Relaxed point defects in Pb3Mg2Se5 (R-3m)

Each is one defect in a periodic cell, named by the atoms that it adds and removes. Nearby atoms may have rearranged, and its site needn't be the most stable one. Unless it was free, the lattice is the bulk crystal's, which may come from another functional.

One Se vacancy (Mg14Pb21Se34, charge +2), relaxed in r2SCAN+rVV10:
69
Lattice="-8.2571 -7.1509 0 2.0643 -10.7263 0 0 -2.3836 17.2564" pbc="T T T"
Pb -4.115 -14.273 0.006
Pb -6.205 -10.713 0.011
Pb -2.061 -10.726 -0.001
Pb -2.063 -3.578 0.016
Se -6.218 -13.115 1.871
Se 0.019 -9.556 1.899
Se -6.198 -5.95 1.873
Se -2.119 -5.958 1.919
Se -2.052 -13.059 1.967
Se -4.107 -9.543 2.048
Se 0.038 -2.408 1.98
Mg -6.2 -15.497 3.33
Mg -4.193 -11.971 3.311
Mg -1.993 -8.369 3.325
Mg -6.201 -8.269 3.318
Mg 0.025 -11.928 3.383
Mg -0.017 -4.775 3.379
Mg -4.125 -4.744 3.369
Se -6.179 -17.897 4.811
Se -4.104 -14.285 4.787
Se -0.032 -7.133 4.778
Se -4.304 -7.089 4.942
Se -2.063 -3.59 4.863
Se -6.159 -10.945 4.968
Se -1.875 -10.577 4.994
Pb -4.172 -16.655 6.693
Pb -6.194 -13.192 6.712
Pb 0.073 -9.484 6.736
Pb -2.043 -13.116 6.782
Pb -2.062 -5.957 6.784
Pb -0.002 -2.394 6.794
Pb -4.128 -9.548 6.865
Se -2.091 -15.475 8.603
Se -4.163 -11.971 8.643
Se 0.04 -11.869 8.612
Se -6.215 -8.293 8.649
Se 0.025 -4.821 8.605
Se -2.031 -8.367 8.652
Pb -2.061 -3.57 10.391
Pb -6.187 -17.799 10.546
Pb -4.198 -14.361 10.522
Pb -6.188 -10.721 10.461
Pb -2.081 -10.727 10.475
Pb -4.128 -7.156 10.47
Pb 0.05 -7.184 10.564
Se -2.247 -13.263 12.266
Se -1.881 -6.026 12.313
Se -0.031 -2.17 12.29
Se -6.202 -13.096 12.446
Se -4.123 -9.525 12.393
Se -4.093 -16.707 12.479
Se -0.021 -9.556 12.47
Mg -6.182 -15.497 13.927
Mg -2.129 -15.473 13.932
Mg -4.15 -11.911 13.874
Mg 0.071 -11.866 13.948
Mg -2.063 -8.369 13.887
Mg -6.17 -8.34 13.877
Mg 0.013 -4.845 13.937
Se -0.016 -14.297 15.208
Se -2.073 -10.781 15.289
Se -6.227 -10.704 15.276
Se -4.07 -7.155 15.339
Se -6.16 -17.876 15.386
Se -4.143 -14.286 15.356
Se 0.01 -7.163 15.384
Pb -8.241 -9.552 17.246
Pb -4.123 -9.537 17.241
Pb -0.009 -9.568 17.251

One Mg vacancy (Mg13Pb21Se35, charge -2), relaxed in r2SCAN+rVV10:
69
Lattice="-8.2571 -7.1509 0 2.0643 -10.7263 0 0 -2.3836 17.2564" pbc="T T T"
Pb -6.187 -10.753 0.033
Pb -2.046 -10.7 0.043
Pb -4.168 -7.141 0.043
Pb -6.177 -17.838 0.072
Pb -4.177 -14.314 0.068
Pb 0.03 -7.181 0.066
Se -2.074 -13.125 1.925
Se -6.191 -12.982 1.864
Se -0.104 -9.598 1.864
Se -4.132 -9.525 1.939
Se -6.104 -6.008 1.876
Se -2.047 -5.95 1.925
Se -0.013 -2.366 1.93
Mg -4.136 -11.929 3.361
Mg 0.002 -11.902 3.367
Mg -6.205 -8.329 3.363
Mg -2.047 -8.339 3.361
Mg -4.143 -4.769 3.365
Mg 0.012 -4.776 3.36
Se -6.186 -10.736 4.832
Se -2.058 -10.717 4.828
Se -4.135 -7.16 4.831
Se -2.064 -3.584 4.812
Se -6.187 -18.001 4.896
Se -4.021 -14.228 4.893
Se -0.089 -7.097 4.881
Pb -4.163 -16.662 6.689
Pb -6.199 -13.153 6.687
Pb -2.06 -13.12 6.722
Pb 0.045 -9.518 6.69
Pb -2.041 -5.966 6.718
Pb -0.004 -2.366 6.727
Pb -4.123 -9.536 6.784
Se -6.196 -15.492 8.608
Se -4.135 -11.924 8.625
Se -2.057 -8.354 8.617
Se -6.185 -8.331 8.61
Se -2.108 -15.476 8.663
Se 0.048 -11.888 8.674
Se 0.001 -4.813 8.678
Pb -6.196 -17.874 10.476
Pb -4.131 -14.306 10.481
Pb -6.207 -10.728 10.463
Pb -2.056 -10.728 10.466
Pb -4.124 -7.138 10.468
Pb -0.003 -7.142 10.49
Pb -2.077 -3.571 10.451
Se -4.112 -16.689 12.432
Se -6.225 -13.089 12.424
Se -2.085 -13.119 12.421
Se -4.111 -9.529 12.413
Se 0.016 -9.548 12.43
Se -2.061 -5.963 12.427
Se -0.015 -2.369 12.413
Mg -6.189 -15.492 13.887
Mg -2.076 -15.491 13.898
Mg -4.132 -11.914 13.9
Mg -0.007 -11.919 13.887
Mg -2.063 -8.355 13.896
Mg -6.186 -8.345 13.877
Mg 0.006 -4.753 13.895
Se -6.19 -17.884 15.344
Se -4.183 -14.33 15.311
Se 0.003 -14.312 15.338
Se -2.021 -10.757 15.318
Se -6.185 -10.66 15.302
Se -0.009 -7.156 15.344
Se -4.117 -7.143 15.345
Pb -2.065 -5.96 17.242

One Pb vacancy (Mg14Pb20Se35, charge -2), loosely relaxed in r2SCAN+rVV10:
69
Lattice="-8.2571 -7.1509 0 2.0643 -10.7263 0 0 -2.3836 17.2564" pbc="T T T"
Se -6.197 -13.105 1.897
Se -2.077 -13.127 1.912
Se -4.113 -9.532 1.917
Se 0.01 -9.521 1.907
Se -6.198 -5.97 1.908
Se -2.056 -5.959 1.914
Se -0.016 -2.373 1.915
Mg -6.185 -15.49 3.395
Mg -4.125 -11.92 3.41
Mg -0.008 -11.92 3.398
Mg -6.186 -8.361 3.397
Mg -2.058 -8.348 3.404
Mg -4.137 -4.771 3.403
Mg 0.006 -4.765 3.401
Se -6.193 -17.886 4.824
Se -4.155 -14.315 4.805
Se -6.18 -10.711 4.806
Se -2.039 -10.746 4.811
Se -4.112 -7.152 4.824
Se 0.005 -7.139 4.823
Se -2.074 -3.592 4.825
Pb -4.143 -16.692 6.815
Pb -2.011 -13.063 6.837
Pb 0.017 -9.554 6.82
Pb -4.195 -9.529 6.85
Pb -2.057 -5.965 6.767
Pb 0.012 -2.382 6.807
Pb -6.163 -13.185 6.856
Se -6.187 -15.537 8.602
Se 0.035 -11.906 8.591
Se -6.238 -8.328 8.594
Se -2.073 -8.331 8.641
Se -4.115 -4.77 8.636
Se -0.005 -4.784 8.645
Se -4.125 -11.915 8.664
Pb -4.183 -14.391 10.492
Pb -1.965 -10.727 10.487
Pb -6.244 -10.642 10.492
Pb 0.036 -7.243 10.502
Pb -4.231 -7.142 10.492
Pb -2.004 -3.501 10.495
Se -4.098 -16.667 12.444
Se -6.186 -13.106 12.418
Se -2.074 -13.104 12.416
Se -4.122 -9.545 12.416
Se -0.022 -9.522 12.439
Se -2.07 -5.966 12.381
Se -0.005 -2.421 12.439
Mg -6.192 -15.527 13.81
Mg -2.096 -15.529 13.831
Mg 0.029 -11.909 13.813
Mg -2.013 -8.359 13.828
Mg -6.216 -8.331 13.807
Mg -0.011 -4.724 13.828
Mg -4.129 -11.92 13.862
Se -6.19 -17.885 15.329
Se -0.031 -14.318 15.335
Se -2.063 -10.757 15.344
Se -6.169 -10.719 15.345
Se -4.105 -7.184 15.336
Se 0.021 -7.12 15.334
Se -4.14 -14.296 15.356
Pb -4.122 -16.695 17.247
Pb -6.191 -13.104 17.243
Pb -2.068 -13.11 17.246
Pb -4.12 -9.545 17.247
Pb 0 -9.527 17.248
Pb -2.062 -5.963 17.242
Pb -0.004 -2.394 17.242

One interstitial Se atom (Mg14Pb21Se36, charge -2), relaxed in r2SCAN+rVV10:
71
Lattice="-8.2571 -7.1509 0 2.0643 -10.7263 0 0 -2.3836 17.2564" pbc="T T T"
Pb -4.144 -14.3 0
Se -4.14 -9.669 1.762
Se 0.017 -2.376 1.805
Se -6.237 -13.101 1.884
Se -0.03 -9.569 1.879
Se -6.265 -5.95 1.921
Se -2.069 -5.954 1.923
Se -2.077 -13.149 2.016
Mg -4.172 -4.853 2.999
Mg -6.354 -8.467 3.344
Mg -6.298 -15.453 3.389
Mg -4.164 -11.944 3.425
Mg 0.054 -11.879 3.383
Mg -2.146 -8.489 3.351
Mg 0.021 -4.802 3.384
Se -4.289 -7.806 4.646
Se -0.194 -7.23 4.728
Se -6.193 -17.797 4.773
Se -6.198 -10.83 4.808
Se -2.023 -10.804 4.812
Se -1.505 -3.248 4.871
Se -4.612 -14.132 4.962
Se -4.003 -4.904 5.474
Pb -4.158 -16.681 6.73
Pb -6.424 -13.078 6.748
Pb -2.02 -13.14 6.74
Pb -4.106 -9.635 6.72
Pb -0.006 -9.541 6.767
Pb -1.784 -5.833 6.825
Pb 0.192 -2.221 6.781
Se 0.057 -11.887 8.642
Se -2.063 -8.305 8.558
Se -6.226 -15.45 8.702
Se -4.218 -12.052 8.688
Se -6.008 -8.274 8.798
Se -2.011 -15.455 8.871
Se 0.034 -4.528 8.942
Pb -2.097 -10.718 10.42
Pb -6.157 -17.864 10.468
Pb -4.125 -14.295 10.524
Pb 0.01 -7.073 10.5
Pb -6.106 -10.643 10.557
Pb -4.066 -7.1 10.561
Pb -2.076 -3.494 10.61
Se -0.012 -9.541 12.423
Se -4.1 -16.711 12.488
Se -6.245 -13.108 12.498
Se -2.113 -13.026 12.5
Se -4.019 -9.517 12.547
Se -2.041 -5.882 12.521
Se 0.059 -2.313 12.526
Mg -6.207 -15.502 13.83
Mg -2.07 -15.474 13.857
Mg -4.136 -11.898 13.882
Mg 0.01 -11.889 13.855
Mg -6.151 -8.33 13.87
Mg -2.028 -8.332 13.869
Mg 0.011 -4.727 13.859
Se -4.124 -14.333 15.308
Se 0.037 -14.298 15.321
Se -6.174 -10.715 15.35
Se -0.05 -7.187 15.339
Se -6.199 -17.826 15.355
Se -2.059 -10.761 15.401
Se -4.134 -7.152 15.383
Pb -2.089 -13.152 17.22
Pb -6.195 -13.144 17.201
Pb 2.027 -13.123 17.211
Pb 0.006 -9.547 17.233
Pb -2.085 -5.98 17.225
Pb -4.146 -9.57 17.251

One interstitial Mg atom (Mg15Pb21Se35, charge +2), loosely relaxed in r2SCAN+rVV10:
71
Lattice="-8.2571 -7.1509 0 2.0643 -10.7263 0 0 -2.3836 17.2564" pbc="T T T"
Se -6.201 -13.064 1.86
Se -2.044 -13.059 1.86
Se -4.113 -9.568 1.866
Se -0.055 -9.536 1.86
Se -2.024 -5.963 1.864
Se -6.195 -5.942 1.94
Se -0.034 -2.41 1.858
Mg -6.49 -15.323 3.194
Mg -6.205 -8.682 3.221
Mg -3.836 -4.588 3.203
Mg -4.11 -11.908 3.325
Mg -0.013 -11.904 3.325
Mg -2.072 -8.36 3.326
Mg 0 -4.77 3.364
Mg -4.127 -16.679 4.479
Se -6.247 -17.917 4.806
Se -4.118 -14.225 4.809
Se -6.178 -10.798 4.834
Se -2.056 -10.726 4.836
Se -4.071 -7.195 4.814
Se -0.063 -7.135 4.824
Se -2.007 -3.531 4.827
Pb -6.209 -13.142 6.798
Pb -2.038 -13.095 6.774
Pb -4.112 -9.568 6.775
Pb -0.017 -9.533 6.781
Pb -2.071 -5.934 6.798
Pb 0.033 -2.395 6.802
Pb -4.115 -16.691 7.386
Se -4.136 -11.937 8.606
Se 0.019 -11.917 8.611
Se -2.068 -8.329 8.616
Se -0.001 -4.769 8.632
Se -6.222 -15.483 8.726
Se -2.034 -15.465 8.718
Se -6.172 -8.385 8.716
Pb -2.07 -10.729 10.445
Pb -6.233 -17.9 10.572
Pb -4.121 -14.261 10.585
Pb -6.183 -10.799 10.552
Pb -4.096 -7.172 10.578
Pb -0.064 -7.129 10.55
Pb -2.015 -3.53 10.557
Se -4.135 -16.687 12.411
Se -6.202 -13.122 12.443
Se -2.055 -13.096 12.438
Se -4.125 -9.545 12.414
Se -0.023 -9.539 12.417
Se -2.066 -5.933 12.437
Se 0.021 -2.392 12.437
Mg -6.203 -15.529 13.868
Mg -2.078 -15.489 13.87
Mg -4.128 -11.91 13.883
Mg 0.008 -11.91 13.882
Mg -6.172 -8.339 13.881
Mg -2.078 -8.34 13.877
Mg 0.015 -4.76 13.901
Se -6.183 -17.885 15.314
Se -4.133 -14.328 15.31
Se 0.022 -14.29 15.323
Se -6.183 -10.714 15.324
Se -2.078 -10.709 15.316
Se -4.134 -7.154 15.314
Se 0 -7.158 15.299
Pb -4.136 -16.662 17.216
Pb -6.208 -13.098 17.176
Pb -2.071 -13.106 17.16
Pb -4.107 -9.536 17.227
Pb 0.018 -9.523 17.176
Pb -2.062 -5.983 17.174
Pb -0.019 -2.395 17.224

One interstitial Pb atom (Mg14Pb22Se35, charge +2), relaxed in r2SCAN+rVV10:
71
Lattice="-8.2571 -7.1509 0 2.0643 -10.7263 0 0 -2.3836 17.2564" pbc="T T T"
Pb -6.196 -10.735 0.002
Se -2.074 -13.065 1.835
Se -6.24 -5.977 1.815
Se -2.022 -5.971 1.833
Se -6.227 -13.107 1.888
Se -4.11 -9.571 1.881
Se 0.022 -2.34 1.872
Se -0.01 -9.536 1.957
Mg -4.14 -4.771 2.847
Mg -6.187 -15.543 3.307
Mg -4.139 -11.907 3.308
Mg -0.038 -11.897 3.306
Mg -6.22 -8.366 3.285
Mg -2.028 -8.319 3.308
Mg 0.034 -4.776 3.291
Se -4.226 -14.27 4.64
Se -4.147 -7.263 4.581
Se -1.949 -3.528 4.592
Se -6.195 -17.898 4.834
Se -6.181 -10.715 4.819
Se -2.08 -10.725 4.832
Se 0.041 -7.14 4.853
Pb -4.082 -4.79 5.952
Pb -6.046 -13.096 6.706
Pb 0.008 -9.543 6.718
Pb -4.195 -9.416 6.69
Pb -0.057 -2.502 6.696
Pb -4.523 -16.935 7.018
Pb -2.077 -12.643 7.023
Pb -1.624 -6.191 7.028
Se -6.25 -15.457 8.647
Se 0.054 -11.882 8.659
Se -4.157 -11.797 8.661
Se -6.26 -8.436 8.66
Se -2.058 -8.401 8.663
Se 0.106 -4.775 8.673
Se -2.073 -15.49 8.97
Pb -6.176 -17.857 10.625
Pb -4.131 -14.271 10.552
Pb -2.049 -10.741 10.636
Pb -4.154 -7.161 10.552
Pb -0.029 -7.154 10.634
Pb -2.056 -3.576 10.557
Pb -6.19 -10.73 10.72
Se -4.137 -16.661 12.428
Se -2.056 -13.104 12.43
Se 0.002 -9.531 12.442
Se -2.081 -5.974 12.432
Se -6.267 -13.091 12.495
Se -4.123 -9.597 12.489
Se 0.054 -2.336 12.484
Mg -6.181 -15.487 13.921
Mg -2.069 -15.501 13.902
Mg -4.132 -11.922 13.925
Mg 0 -11.924 13.913
Mg -6.182 -8.337 13.93
Mg -2.067 -8.33 13.931
Mg -0.013 -4.769 13.924
Se -6.188 -17.86 15.301
Se -4.111 -14.29 15.309
Se -0.006 -14.317 15.288
Se -2.05 -10.726 15.306
Se -0.002 -7.174 15.335
Se -4.13 -7.149 15.33
Se -6.208 -10.721 15.352
Pb -4.167 -16.664 17.194
Pb -2.067 -13.086 17.219
Pb -4.125 -9.581 17.198
Pb 0.02 -9.549 17.213
Pb -2.039 -5.943 17.199
Pb -0.019 -2.397 17.202

One interstitial Pb atom (Mg14Pb22Se35, charge +1, atomic moments summing to 0.5 μB), relaxed in r2SCAN+rVV10:
71
Lattice="-8.2571 -7.1509 0 2.0643 -10.7263 0 0 -2.3836 17.2564" pbc="T T T"
Se -2.077 -13.139 1.83
Se -4.159 -9.554 1.822
Se -6.226 -5.99 1.825
Se -2.035 -5.987 1.848
Se -6.248 -13.107 1.877
Se 0.002 -9.526 1.897
Se 0.013 -2.354 1.88
Mg -4.131 -4.842 3.017
Mg -6.219 -15.562 3.281
Mg -4.165 -11.889 3.27
Mg -0.057 -11.91 3.278
Mg -6.195 -8.355 3.31
Mg -2.094 -8.294 3.297
Mg 0.015 -4.779 3.295
Se -4.301 -14.235 4.582
Se -2.134 -10.648 4.576
Se -1.977 -3.531 4.611
Se -4.167 -7.185 4.675
Se -6.226 -17.905 4.797
Se -6.221 -10.703 4.823
Se 0.002 -7.155 4.861
Pb -2.148 -15.026 6.194
Pb -4.178 -9.432 6.65
Pb -6.073 -13.117 6.711
Pb -0.059 -2.517 6.721
Pb 0.026 -9.512 6.752
Pb -4.439 -16.992 6.872
Pb -1.795 -6.168 6.915
Pb -1.947 -12.188 7.029
Se -6.209 -15.501 8.596
Se -6.208 -8.442 8.61
Se -2.061 -8.398 8.629
Se 0.058 -4.817 8.623
Se -4.169 -11.877 8.7
Se 0.178 -11.93 8.862
Se -4.109 -4.813 9.073
Pb -6.115 -17.854 10.628
Pb -4.129 -14.303 10.555
Pb -2.036 -10.758 10.634
Pb -4.132 -7.206 10.587
Pb -0.005 -7.175 10.575
Pb -2.005 -3.611 10.589
Pb -6.189 -10.748 10.664
Se -2.049 -13.112 12.431
Se 0.027 -9.55 12.435
Se -4.073 -16.67 12.493
Se -6.266 -13.103 12.484
Se -4.127 -9.639 12.507
Se -2.06 -6.042 12.455
Se 0.078 -2.347 12.495
Mg -6.174 -15.499 13.917
Mg -2.048 -15.516 13.904
Mg -4.131 -11.948 13.922
Mg 0.014 -11.936 13.903
Mg -2.057 -8.362 13.924
Mg -6.167 -8.349 13.931
Mg -0.004 -4.788 13.915
Se -6.189 -17.878 15.31
Se -4.113 -14.302 15.32
Se -0.001 -14.331 15.291
Se -2.043 -10.755 15.314
Se -6.201 -10.736 15.346
Se -4.121 -7.159 15.343
Se 0 -7.189 15.318
Pb -4.15 -16.688 17.209
Pb -6.217 -13.119 17.241
Pb -2.075 -13.115 17.224
Pb -4.134 -9.581 17.192
Pb 0.019 -9.555 17.203
Pb -2.048 -5.962 17.214
Pb -0.018 -2.404 17.212

Se in place of one Mg atom (Mg13Pb21Se36, charge +2), loosely relaxed in r2SCAN+rVV10:
70
Lattice="-8.2571 -7.1509 0 2.0643 -10.7263 0 0 -2.3836 17.2564" pbc="T T T"
Se -6.207 -13.147 1.943
Se -2.068 -13.099 1.911
Se -4.13 -9.547 1.902
Se -2.071 -5.969 1.908
Se -6.216 -5.939 1.933
Se 0.008 -2.381 1.904
Se 0.031 -9.514 1.953
Se -6.209 -15.492 3.385
Mg -4.112 -11.891 3.382
Mg -0.017 -11.947 3.372
Mg -6.167 -8.371 3.371
Mg -2.105 -8.346 3.378
Mg -4.093 -4.766 3.369
Mg -0.018 -4.73 3.373
Se -6.193 -17.839 4.799
Se -4.154 -14.327 4.798
Se -6.194 -10.724 4.834
Se -2.062 -10.729 4.84
Se 0.026 -7.166 4.805
Se -4.133 -7.137 4.824
Se -2.05 -3.563 4.841
Pb -4.114 -16.707 6.815
Pb -6.176 -13.093 6.81
Pb -2.051 -13.098 6.798
Pb -4.125 -9.535 6.762
Pb -0.02 -9.548 6.819
Pb -2.089 -5.958 6.793
Pb 0.011 -2.405 6.786
Se -6.191 -15.492 8.634
Se -4.114 -11.916 8.617
Se -0.037 -11.946 8.598
Se -6.202 -8.351 8.646
Se -2.058 -8.321 8.622
Se -4.086 -4.782 8.589
Se 0.001 -4.725 8.556
Pb -6.191 -17.871 10.5
Pb -4.141 -14.295 10.484
Pb -6.192 -10.729 10.497
Pb -2.074 -10.717 10.495
Pb -4.139 -7.161 10.504
Pb -0.004 -7.152 10.485
Pb -2.066 -3.579 10.515
Se -4.129 -16.675 12.413
Se -6.169 -13.13 12.423
Se -2.038 -13.097 12.408
Se -4.156 -9.539 12.423
Se -0.016 -9.514 12.412
Se -2.064 -5.962 12.43
Se 0.01 -2.384 12.42
Mg -6.204 -15.498 13.862
Mg -2.048 -15.495 13.867
Mg -4.128 -11.922 13.861
Mg 0.013 -11.923 13.863
Mg -6.196 -8.322 13.865
Mg -2.071 -8.335 13.868
Mg -0.003 -4.779 13.872
Se -6.184 -17.871 15.32
Se 0.002 -14.295 15.328
Se -2.107 -10.711 15.338
Se -4.141 -7.17 15.34
Se 0.011 -7.162 15.332
Se -4.071 -14.268 15.353
Se -6.207 -10.788 15.363
Pb -4.106 -16.68 17.217
Pb -6.203 -13.077 17.225
Pb -2.083 -13.133 17.22
Pb -4.084 -9.542 17.227
Pb -0.007 -9.519 17.209
Pb -0.001 -2.399 17.212
Pb -2.061 -5.953 17.255

Se in place of one Mg atom (Mg13Pb21Se36, charge -2), loosely relaxed in r2SCAN+rVV10:
70
Lattice="-8.2571 -7.1509 0 2.0643 -10.7263 0 0 -2.3836 17.2564" pbc="T T T"
Pb -6.207 -10.641 0.014
Pb -2.075 -3.6 0.017
Pb -4.226 -14.358 0.124
Pb 0.217 -7.244 0.21
Se -6.146 -12.73 1.84
Se -2.095 -13.11 1.93
Se -4.166 -9.477 1.949
Se -5.76 -6.01 1.946
Se -1.972 -5.918 1.934
Se -0.503 -9.659 2.027
Se -0.057 -2.317 1.961
Se -6.292 -16.226 2.092
Mg -4.108 -11.877 3.388
Mg -0.038 -11.938 3.427
Mg -6.212 -8.338 3.387
Mg -4.039 -4.688 3.44
Mg 0.029 -4.726 3.381
Mg -2.167 -8.23 3.46
Se -4.032 -14.231 4.904
Se -6.182 -10.715 4.866
Se -2.119 -10.737 4.92
Se -4.127 -7.153 4.92
Se -0.088 -7.081 4.894
Se -2.049 -3.567 4.853
Se -6.196 -18.054 4.951
Pb -4.184 -16.636 6.713
Pb -6.203 -13.143 6.683
Pb 0.047 -9.509 6.692
Pb -2.09 -13.113 6.754
Pb -4.13 -9.533 6.827
Pb -2.024 -5.963 6.767
Pb 0.021 -2.366 6.788
Se -6.21 -15.498 8.618
Se -2.049 -8.362 8.633
Se -2.121 -15.494 8.674
Se -4.148 -11.934 8.652
Se 0.045 -11.892 8.681
Se -6.192 -8.325 8.662
Se 0.016 -4.82 8.718
Pb -2.072 -3.576 10.448
Pb -6.21 -17.88 10.481
Pb -4.139 -14.311 10.477
Pb -6.206 -10.73 10.485
Pb -2.068 -10.734 10.471
Pb -4.113 -7.138 10.478
Pb -0.002 -7.144 10.507
Se -4.111 -16.689 12.431
Se -6.216 -13.119 12.447
Se -2.097 -13.137 12.417
Se -0.002 -9.553 12.439
Se -4.085 -9.518 12.397
Se -2.051 -5.973 12.446
Se -0.025 -2.401 12.412
Mg -6.228 -15.516 13.899
Mg -2.101 -15.51 13.885
Mg -4.09 -11.922 13.874
Mg 0.008 -11.932 13.866
Mg -6.169 -8.315 13.851
Mg -2.057 -8.346 13.911
Mg 0.014 -4.8 13.878
Se -6.092 -10.621 15.216
Se -6.181 -17.904 15.284
Se -4.213 -14.359 15.333
Se -0.055 -14.316 15.31
Se -1.989 -10.781 15.305
Se -0.012 -7.181 15.392
Se -4.119 -7.131 15.361
Pb -2.173 -13.157 17.187
Pb -8.221 -9.634 17.153
Pb -4 -9.563 17.199

Se in place of one Mg atom (Mg13Pb21Se36, charge -4), relaxed in r2SCAN+rVV10:
70
Lattice="-8.2571 -7.1509 0 2.0643 -10.7263 0 0 -2.3836 17.2564" pbc="T T T"
Pb -6.224 -17.613 0.428
Pb -4.355 -14.448 0.439
Pb 0.237 -7.269 0.476
Se -6.175 -12.403 1.801
Se -0.605 -9.906 1.822
Se -5.587 -6.267 1.807
Se -4.129 -9.506 1.93
Se -2.099 -13.232 1.998
Se -1.929 -5.923 2.019
Se -0.075 -2.292 2
Se -6.197 -15.499 2.281
Mg -0.071 -11.965 3.409
Mg -4.071 -11.858 3.356
Mg -6.169 -8.398 3.354
Mg -2.123 -8.335 3.371
Mg -4.061 -4.802 3.415
Mg 0.035 -4.68 3.407
Se -6.191 -18.01 4.887
Se -4.01 -14.228 4.904
Se -6.168 -10.709 4.906
Se -2.102 -10.727 4.904
Se -4.11 -7.191 4.91
Se -0.096 -7.098 4.903
Se -2.061 -3.584 4.888
Pb -4.173 -16.652 6.676
Pb -6.196 -13.164 6.678
Pb 0.054 -9.516 6.68
Pb -2.081 -13.122 6.751
Pb -4.12 -9.537 6.834
Pb -2.03 -5.983 6.758
Pb 0.018 -2.345 6.757
Se -6.208 -15.506 8.574
Se -2.129 -15.482 8.647
Se -2.044 -8.376 8.624
Se -6.191 -8.302 8.625
Se -4.146 -11.94 8.662
Se 0.054 -11.885 8.676
Se 0.027 -4.818 8.67
Pb -6.204 -17.87 10.489
Pb -4.133 -14.321 10.505
Pb -6.211 -10.727 10.494
Pb -2.065 -10.736 10.505
Pb -4.111 -7.138 10.503
Pb -0.004 -7.135 10.518
Pb -2.082 -3.577 10.464
Se -2.102 -13.175 12.342
Se -4.1 -16.704 12.42
Se -6.249 -13.067 12.368
Se -4.085 -9.509 12.357
Se 0.005 -9.539 12.421
Se -2.053 -5.968 12.387
Se -0.034 -2.381 12.381
Mg -2.102 -15.489 13.931
Mg 0.089 -11.961 13.934
Mg -4.145 -11.918 13.9
Mg -2.061 -8.364 13.931
Mg -6.198 -8.231 13.941
Mg 0.022 -4.746 13.93
Mg -6.291 -15.559 13.957
Se -4.351 -14.324 15.184
Se -1.961 -10.925 15.168
Se -6.11 -10.515 15.183
Se -6.197 -17.894 15.316
Se -0.033 -14.353 15.297
Se -4.061 -7.138 15.33
Se -0.029 -7.101 15.331
Pb -2.253 -13.278 17.111
Pb -6.24 -12.848 17.112
Pb -3.85 -9.593 17.151
Pb -2.065 -5.945 17.227

Se in place of one Mg atom (Mg13Pb21Se36, charge +1, atomic moments summing to 0.7 μB), loosely relaxed in r2SCAN+rVV10:
70
Lattice="-8.2571 -7.1509 0 2.0643 -10.7263 0 0 -2.3836 17.2564" pbc="T T T"
Se -0.198 -9.643 1.764
Se -2.095 -13.138 1.919
Se -4.183 -9.547 1.904
Se -2.07 -5.969 1.914
Se -0.005 -2.388 1.903
Se -6.183 -13.157 1.987
Se -6.22 -5.906 1.976
Mg -0.045 -11.939 3.328
Mg -2.111 -8.37 3.336
Se -6.193 -15.508 3.389
Mg -4.092 -11.896 3.412
Mg -6.188 -8.354 3.364
Mg 0.001 -4.752 3.372
Mg -4.086 -4.747 3.407
Se -6.22 -17.817 4.75
Se -6.197 -10.71 4.845
Se -2.042 -10.694 4.827
Se 0.028 -7.216 4.772
Se -4.131 -7.143 4.823
Se -2.001 -3.568 4.839
Se -3.92 -14.192 4.987
Pb -4.106 -16.662 6.775
Pb -6.144 -13.113 6.769
Pb -1.988 -13.067 6.788
Pb -4.114 -9.527 6.767
Pb 0.002 -9.544 6.81
Pb -2.076 -5.958 6.78
Pb 0.025 -2.393 6.809
Se -6.174 -15.472 8.634
Se -4.107 -11.922 8.611
Se -6.171 -8.328 8.639
Se -2.045 -8.332 8.608
Se -4.085 -4.776 8.571
Se 0.012 -4.722 8.559
Se 0.052 -11.895 8.711
Pb -6.175 -17.868 10.501
Pb -4.128 -14.295 10.48
Pb -6.183 -10.719 10.48
Pb -2.059 -10.719 10.491
Pb -4.128 -7.151 10.505
Pb -0.004 -7.147 10.484
Pb -2.062 -3.564 10.506
Se -4.09 -16.677 12.416
Se -6.187 -13.116 12.387
Se -2.038 -13.085 12.423
Se -4.151 -9.537 12.431
Se -0.013 -9.513 12.42
Se -2.061 -5.963 12.432
Se 0.013 -2.385 12.419
Mg -6.212 -15.498 13.863
Mg -2.067 -15.494 13.869
Mg -4.147 -11.932 13.867
Mg 0.011 -11.927 13.87
Mg -6.197 -8.329 13.869
Mg -2.076 -8.337 13.877
Mg -0.011 -4.784 13.874
Se -6.207 -17.894 15.318
Se -4.192 -14.33 15.274
Se -0.006 -14.3 15.335
Se -4.151 -7.167 15.348
Se -0.022 -7.165 15.334
Se -6.213 -10.787 15.36
Se -2.117 -10.715 15.357
Pb -4.133 -16.676 17.223
Pb -2.129 -13.156 17.229
Pb -6.207 -13.1 17.208
Pb 2.023 -13.109 17.245
Pb -0.008 -9.556 17.249
Pb -4.104 -9.545 17.234
Pb -2.068 -5.966 17.252
